Relaxed structures: P63/mmc MoS2(0001) on P63/mmc InGaO3(0001)

2 cells of MoS2(0001) on 2 of InGaO3(0001), with [11-20] along [2-1-10]; the film is strained by +4.6% and +4.6% in the plane and −1.8% along its normal. The learned potential PET-MAD placed the film on the substrate, for up to three pairs of terminations. DFT then relaxed up to 6 Å on each side of the interface, with the rest of the substrate held and the rest of the film rigid, and the same atoms of each slab alone.

The interface (6 Ga, 6 In, 8 Mo, 18 O and 16 S atoms), relaxed in r2SCAN+rVV10:
54
Lattice="-1.6608 2.8765 0 -4.9823 -2.8765 0 0 0 56" pbc="T T F"
O -3.718 -0.233 6.581
Ga -4.609 1.171 7.281
O -3.278 -1.892 9.063
O -1.703 0.935 9.145
In -0.042 -0.024 10.101
In -3.291 0.019 10.257
O -4.972 -0.952 11.188
O -1.672 -0.963 11.264
Ga -4.982 -0.959 13.182
Ga -1.661 -0.959 13.182
O -3.322 0 13.182
O 0 0 13.182
O -4.982 -0.959 15.137
O -1.661 -0.959 15.137
In -3.322 0 16.188
In 0 0 16.188
O -3.321 -1.918 17.24
O -1.661 0.959 17.24
Ga -3.321 -1.918 19.195
O -3.322 0 19.195
O 0 0 19.195
Ga -1.661 0.959 19.195
O -1.656 0.963 21.111
O -3.327 -1.919 21.19
In -0.027 -0.013 22.106
In -3.281 0.025 22.293
O -1.609 -0.927 23.244
O -5.032 -0.984 23.314
Ga -5.501 -1.251 25.055
O -4.764 -2.744 25.737
S -1.498 -0.854 28.212
S -4.8 -0.843 28.224
Mo -3.148 -1.807 29.734
Mo -1.49 1.068 29.72
S -4.814 -0.85 31.239
S -1.484 -0.846 31.235
S -4.809 -2.761 34.28
S -3.148 0.115 34.28
Mo -3.148 -1.802 35.796
Mo -1.487 1.074 35.796
S -4.807 -2.76 37.313
S -3.146 0.116 37.313
S -3.149 -1.803 40.371
S -1.488 1.073 40.371
Mo -4.812 -2.762 41.887
Mo -3.151 0.114 41.887
S -3.15 -1.804 43.403
S -1.489 1.072 43.403
S -4.819 -2.761 46.445
S -3.159 0.115 46.445
Mo -3.157 -1.803 47.963
Mo -1.496 1.073 47.963
S -4.817 -2.762 49.478
S -3.157 0.115 49.478

The strained slab of P63/mmc MoS2(0001) alone (8 Mo and 16 S atoms), relaxed in r2SCAN+rVV10:
24
Lattice="-1.6608 2.8765 0 -4.9823 -2.8765 0 0 0 34.56" pbc="T T F"
S -4.815 -0.837 6.661
S -1.494 -0.838 6.661
Mo -3.155 -1.796 8.172
Mo -1.494 1.08 8.172
S -4.816 -0.838 9.68
S -1.494 -0.838 9.68
S -4.822 -2.746 12.658
S -3.161 0.13 12.658
Mo -3.161 -1.787 14.173
Mo -1.5 1.09 14.173
S -4.82 -2.745 15.69
S -3.159 0.132 15.69
S -3.163 -1.788 18.749
S -1.502 1.089 18.749
Mo -4.825 -2.747 20.264
Mo -3.164 0.129 20.264
S -3.163 -1.789 21.78
S -1.502 1.088 21.78
S -4.832 -2.746 24.823
S -3.172 0.13 24.823
Mo -3.17 -1.788 26.34
Mo -1.509 1.089 26.34
S -4.83 -2.747 27.856
S -3.17 0.13 27.856
